Relaxed structures: Pmc21 AlInN2(010) [wurtzite (10-10)] on Pnma YScO3(110)

3 cells of AlInN2(010) on 1 of YScO3(110), with [001] along [001]; the film is strained by +0.9% and −1.2% in the plane and +0.2% along its normal. The learned potential PET-MAD placed the film on the substrate, for up to three pairs of terminations. DFT then relaxed up to 6 Å on each side of the interface, with the rest of the substrate held and the rest of the film rigid, and the same atoms of each slab alone.

The interface (24 Al, 24 In, 48 N, 48 O, 16 Sc and 16 Y atoms), relaxed in r2SCAN+rVV10:
176
Lattice="5.4169 0 0 0 9.7409 0 0 0 56" pbc="T T F"
O 0.704 5.636 7.442
Y 2.659 5.24 8.008
O 3.444 7.277 7.974
O 3.901 3.228 8.153
Sc 5.254 6.801 8.692
Sc 2.573 2.067 8.971
O 1.339 0.5 9.191
O 1.793 3.787 9.662
Y 2.679 8.495 9.673
O 4.268 5.472 9.925
O 1.553 6.61 10.026
Y 5.088 3.46 10.087
O 4.783 8.318 10.188
O 3.813 1.438 10.394
Sc 0.12 0.326 10.95
Sc 2.597 5.182 11.124
O 1.699 8.982 11.685
O 0.749 2.133 11.841
Y 0.076 7.031 11.919
O 3.719 3.709 12.131
O 1.009 5.007 12.361
Y 2.847 1.656 12.502
O 3.377 6.596 12.468
O 4.395 9.485 12.752
Sc 0 3.511 13.36
Sc 2.708 8.382 13.36
O 1.025 7.305 13.94
Y 2.606 5.322 14.222
O 2.006 0.429 14.253
O 4.392 2.051 14.47
O 1.683 3.296 14.564
Y 5.314 0.025 14.811
O 4.715 4.917 14.781
O 3.734 7.782 15.094
Sc 2.708 1.835 15.674
Sc 0 6.705 15.674
O 1.683 5.629 16.254
Y 0.102 3.646 16.536
O 0.702 8.494 16.567
O 3.734 0.374 16.784
O 1.025 1.619 16.878
O 3.41 3.241 17.095
Y 2.811 8.089 17.125
O 4.392 6.106 17.408
Sc 0 0.159 17.988
Sc 2.708 5.029 17.988
O 1.025 3.952 18.568
Y 2.606 1.969 18.85
O 2.006 6.817 18.881
O 4.392 8.439 19.098
O 1.683 9.684 19.192
O 4.715 1.565 19.409
Y 5.314 6.413 19.439
O 3.734 4.43 19.722
Sc 0 3.353 20.302
Sc 2.708 8.223 20.302
O 1.699 2.276 20.892
Y 0.116 0.38 21.244
O 0.663 5.167 21.185
O 3.72 6.734 21.345
O 0.995 8.07 21.55
Y 2.772 4.707 21.659
O 3.417 9.603 21.8
O 4.45 2.704 21.999
Sc 5.341 6.597 22.553
Sc 2.799 1.654 22.714
O 1.064 0.682 23.393
O 2.052 3.435 23.356
Y 2.453 8.401 23.589
O 4.383 5.045 23.708
O 1.608 6.338 23.679
Y 0.001 3.011 24.023
O 4.615 7.997 24.152
O 3.978 1.32 24.43
Sc 2.549 4.927 24.712
Sc 5.226 9.65 25.178
Y 5.244 6.31 25.615
O 1.627 8.755 25.569
O 0.963 4.293 25.67
O 3.133 6.188 26.064
N 5.052 9.558 27.446
In 1.834 9.493 27.582
N 5.005 3.047 27.684
In 1.668 3.142 27.684
N 5.299 6.334 27.811
In 2.029 6.326 27.857
Al 4.526 1.427 28.42
Al 4.666 7.992 28.531
N 2.623 1.437 28.585
Al 4.628 4.649 28.564
N 2.75 4.619 28.788
N 2.795 8.023 28.781
N 5.375 1.409 30.162
N 0.02 4.67 30.286
N 0.04 7.978 30.25
Al 1.845 1.429 30.352
Al 1.911 7.971 30.445
Al 1.895 4.666 30.46
N 2.404 3.022 31.271
In 4.592 3.028 31.328
N 2.433 6.321 31.277
In 4.624 6.326 31.331
N 2.416 9.594 31.278
In 4.593 9.575 31.35
In 1.884 3.068 33.365
N 5.116 3.06 33.445
In 1.884 6.314 33.365
N 5.116 6.307 33.445
In 1.884 9.562 33.365
N 5.116 9.554 33.445
Al 4.585 1.44 34.319
Al 4.585 4.686 34.319
Al 4.585 7.933 34.319
N 2.699 1.449 34.474
N 2.699 4.696 34.474
N 2.699 7.943 34.474
N 5.408 1.448 36.01
N 5.408 4.694 36.01
N 5.408 7.941 36.01
Al 1.877 1.44 36.166
Al 1.877 4.687 36.166
Al 1.877 7.934 36.166
N 2.408 3.061 37.041
N 2.408 6.308 37.041
N 2.408 9.555 37.041
In 4.593 3.066 37.122
In 4.593 6.313 37.122
In 4.593 9.559 37.122
In 1.884 3.068 39.142
In 1.884 6.314 39.142
In 1.884 9.562 39.142
N 5.116 3.06 39.221
N 5.116 6.307 39.221
N 5.116 9.554 39.221
Al 4.585 1.44 40.096
Al 4.585 4.686 40.096
Al 4.585 7.933 40.096
N 2.699 1.449 40.251
N 2.699 4.696 40.251
N 2.699 7.943 40.251
N 5.408 1.448 41.787
N 5.408 4.694 41.787
N 5.408 7.941 41.787
Al 1.877 1.44 41.943
Al 1.877 4.687 41.943
Al 1.877 7.934 41.943
N 2.408 3.061 42.818
N 2.408 6.308 42.818
N 2.408 9.555 42.818
In 4.593 3.066 42.899
In 4.593 6.313 42.899
In 4.593 9.559 42.899
In 1.903 3.063 44.923
In 1.903 6.31 44.923
In 1.903 9.557 44.923
N 5.132 3.064 44.983
N 5.132 6.311 44.983
N 5.132 9.558 44.983
Al 4.584 1.441 45.809
Al 4.584 4.688 45.809
Al 4.584 7.935 45.809
N 2.708 1.44 46.03
N 2.708 4.687 46.03
N 2.708 7.934 46.03
N 5.407 1.44 47.545
N 5.407 4.687 47.545
N 5.407 7.934 47.545
Al 1.873 1.439 47.792
Al 1.873 4.686 47.792
Al 1.873 7.933 47.792
In 4.394 3.064 48.415
In 4.394 6.311 48.415
In 4.394 9.558 48.415
N 2.363 3.062 48.588
N 2.363 6.309 48.588
N 2.363 9.556 48.588

The strained slab of Pmc21 AlInN2(010) [wurtzite (10-10)] alone (24 Al, 24 In and 48 N atoms), relaxed in r2SCAN+rVV10:
96
Lattice="5.4169 0 0 0 9.7409 0 0 0 34.56" pbc="T T F"
N 5.069 3.077 6.825
N 5.069 6.324 6.825
N 5.069 9.57 6.825
In 1.693 3.077 6.967
In 1.693 6.324 6.967
In 1.693 9.571 6.967
Al 4.58 1.453 7.608
Al 4.58 4.7 7.608
Al 4.58 7.947 7.608
N 2.695 1.454 7.857
N 2.695 4.7 7.857
N 2.695 7.947 7.857
N 5.409 1.453 9.379
N 5.409 4.7 9.379
N 5.409 7.947 9.379
Al 1.866 1.454 9.586
Al 1.866 4.7 9.586
Al 1.866 7.947 9.586
N 2.412 3.077 10.422
N 2.412 6.324 10.422
N 2.412 9.571 10.422
In 4.6 3.076 10.478
In 4.6 6.323 10.478
In 4.6 9.57 10.478
In 1.877 3.079 12.514
In 1.877 6.326 12.514
In 1.877 9.573 12.514
N 5.109 3.072 12.593
N 5.109 6.319 12.593
N 5.109 9.566 12.593
Al 4.578 1.451 13.468
Al 4.578 4.698 13.468
Al 4.578 7.945 13.468
N 2.692 1.461 13.623
N 2.692 4.708 13.623
N 2.692 7.955 13.623
N 5.401 1.459 15.159
N 5.401 4.706 15.159
N 5.401 7.953 15.159
Al 1.87 1.451 15.315
Al 1.87 4.698 15.315
Al 1.87 7.945 15.315
N 2.4 3.072 16.19
N 2.4 6.319 16.19
N 2.4 9.566 16.19
In 4.586 3.077 16.27
In 4.586 6.324 16.27
In 4.586 9.571 16.27
In 1.877 3.079 18.29
In 1.877 6.326 18.29
In 1.877 9.573 18.29
N 5.109 3.072 18.37
N 5.109 6.319 18.37
N 5.109 9.566 18.37
Al 4.578 1.451 19.245
Al 4.578 4.698 19.245
Al 4.578 7.945 19.245
N 2.692 1.461 19.4
N 2.692 4.708 19.4
N 2.692 7.955 19.4
N 5.401 1.459 20.936
N 5.401 4.706 20.936
N 5.401 7.953 20.936
Al 1.87 1.451 21.092
Al 1.87 4.698 21.092
Al 1.87 7.945 21.092
N 2.4 3.072 21.967
In 4.586 3.077 22.047
N 2.4 6.319 21.967
In 4.586 6.324 22.047
N 2.4 9.566 21.967
In 4.586 9.571 22.047
In 1.895 3.075 24.072
N 5.124 3.076 24.132
In 1.895 6.322 24.072
N 5.124 6.323 24.132
In 1.895 9.569 24.072
N 5.124 9.57 24.132
Al 4.577 1.453 24.958
Al 4.577 4.7 24.958
Al 4.577 7.947 24.958
N 2.7 1.452 25.179
N 2.7 4.699 25.179
N 2.7 7.946 25.179
N 5.4 1.452 26.693
N 5.4 4.699 26.693
N 5.4 7.946 26.693
Al 1.866 1.45 26.941
Al 1.866 4.697 26.941
Al 1.866 7.944 26.941
In 4.387 3.076 27.563
In 4.387 6.323 27.563
In 4.387 9.57 27.563
N 2.356 3.074 27.736
N 2.356 6.321 27.736
N 2.356 9.568 27.736

The interface (24 Al, 24 In, 48 N, 48 O, 16 Sc and 16 Y atoms), relaxed in r2SCAN+rVV10:
176
Lattice="5.4169 0 0 0 9.7409 0 0 0 56" pbc="T T F"
Y 5.351 0.507 7.527
O 0.87 8.279 7.614
O 3.27 0.289 7.694
O 4.695 2.626 8.027
Sc 2.883 2.087 8.694
Sc 0.089 6.872 8.724
O 1.099 0.922 9.283
Y 2.494 8.783 9.402
O 2.053 3.748 9.48
O 4.571 5.413 9.808
O 1.664 6.723 9.859
O 4.662 8.279 9.92
Y 5.416 3.352 10.012
O 3.737 1.365 10.351
Sc 2.766 5.18 10.781
Sc 0 0.304 10.999
O 1.646 8.969 11.5
O 0.691 2.084 11.824
Y 0.113 6.918 11.785
O 3.753 3.736 12.002
O 1.099 4.944 12.112
O 3.413 6.603 12.308
Y 2.809 1.744 12.373
O 4.366 9.477 12.645
Sc 0 3.511 13.202
Sc 2.708 8.382 13.202
O 1.025 7.305 13.782
O 2.006 0.429 14.095
Y 2.606 5.322 14.065
O 4.392 2.051 14.312
O 1.683 3.296 14.406
O 4.715 4.917 14.623
Y 5.314 0.025 14.654
O 3.734 7.782 14.936
Sc 2.708 1.835 15.516
Sc 0 6.705 15.516
O 1.683 5.629 16.096
Y 0.102 3.646 16.378
O 0.702 8.494 16.409
O 3.734 0.374 16.626
O 1.025 1.619 16.72
O 3.41 3.241 16.937
Y 2.811 8.089 16.968
O 4.392 6.106 17.25
Sc 0 0.159 17.83
Sc 2.708 5.029 17.83
O 1.025 3.952 18.41
Y 2.606 1.969 18.692
O 2.006 6.817 18.723
O 4.392 8.439 18.94
O 1.683 9.684 19.034
O 4.715 1.565 19.251
Y 5.314 6.413 19.282
O 3.734 4.43 19.564
Sc 0 3.353 20.144
Sc 2.708 8.223 20.144
O 1.664 2.288 20.733
Y 0.109 0.26 20.944
O 0.716 5.101 21.06
O 3.805 6.782 21.237
O 1.063 7.994 21.401
O 3.406 9.627 21.532
Y 2.86 4.788 21.623
O 4.3 2.798 21.818
Sc 2.736 1.634 22.385
Sc 0.073 6.438 22.585
O 0.921 0.815 22.941
Y 2.694 8.174 23.241
O 4.319 4.968 23.382
O 1.895 6.104 23.532
Y 5.297 2.954 23.853
O 4.707 7.819 23.892
O 3.842 1.063 24.01
O 2.115 3.249 23.978
Sc 0.05 9.556 24.455
Sc 2.982 4.912 24.905
O 1.85 9.02 25.007
Y 2.54 1.345 25.728
O 4.596 3.931 25.706
O 0.257 1.315 25.897
N 2.496 6.326 27.333
In 0.173 3.153 27.432
N 2.361 3.074 27.511
In 0.408 6.359 27.601
In 0.389 0.037 27.732
N 2.53 0.026 27.669
Al 2.94 4.724 28.323
Al 2.984 8.029 28.264
N 4.884 8.029 28.496
Al 2.951 1.598 28.612
N 4.818 4.801 28.603
N 4.82 1.622 28.729
N 2.147 8.009 30.032
N 2.123 4.794 30.072
N 2.11 1.563 30.271
Al 0.242 4.791 30.286
Al 0.263 8.03 30.274
Al 0.237 1.59 30.378
N 5.12 3.212 31.207
In 2.948 6.409 31.201
N 5.14 6.427 31.153
In 2.948 9.614 31.228
N 5.138 9.643 31.159
In 2.948 3.223 31.264
In 0.249 3.176 33.263
N 2.433 3.169 33.342
In 0.249 6.423 33.263
N 2.433 6.416 33.342
In 0.249 9.67 33.263
N 2.433 9.663 33.342
Al 2.964 1.548 34.217
Al 2.964 4.795 34.217
Al 2.964 8.042 34.217
N 4.85 1.558 34.372
N 4.85 4.805 34.372
N 4.85 8.052 34.372
N 2.141 1.556 35.908
N 2.141 4.803 35.908
N 2.141 8.05 35.908
Al 0.255 1.548 36.064
Al 0.255 4.795 36.064
Al 0.255 8.042 36.064
N 5.142 3.17 36.939
N 5.142 6.416 36.939
N 5.142 9.663 36.939
In 2.957 3.174 37.02
In 2.957 6.421 37.02
In 2.957 9.668 37.02
In 0.249 3.176 39.039
In 0.249 6.423 39.039
In 0.249 9.67 39.039
N 2.433 3.169 39.119
N 2.433 6.416 39.119
N 2.433 9.663 39.119
Al 2.964 1.548 39.994
Al 2.964 4.795 39.994
Al 2.964 8.042 39.994
N 4.85 1.558 40.149
N 4.85 4.805 40.149
N 4.85 8.052 40.149
N 2.141 1.556 41.685
N 2.141 4.803 41.685
N 2.141 8.05 41.685
Al 0.255 1.548 41.841
Al 0.255 4.795 41.841
Al 0.255 8.042 41.841
N 5.142 3.17 42.716
N 5.142 6.416 42.716
N 5.142 9.663 42.716
In 2.957 3.174 42.797
In 2.957 6.421 42.797
In 2.957 9.668 42.797
In 0.23 3.172 44.821
In 0.23 6.419 44.821
In 0.23 9.666 44.821
N 2.418 3.173 44.881
N 2.418 6.42 44.881
N 2.418 9.667 44.881
Al 2.965 1.55 45.707
Al 2.965 4.797 45.707
Al 2.965 8.044 45.707
N 4.842 1.549 45.928
N 4.842 4.796 45.928
N 4.842 8.043 45.928
N 2.142 1.549 47.442
N 2.142 4.796 47.442
N 2.142 8.043 47.442
Al 0.259 1.547 47.69
Al 0.259 4.794 47.69
Al 0.259 8.041 47.69
In 3.155 3.173 48.312
In 3.155 6.42 48.312
In 3.155 9.667 48.312
N 5.186 3.171 48.485
N 5.186 6.418 48.485
N 5.186 9.665 48.485
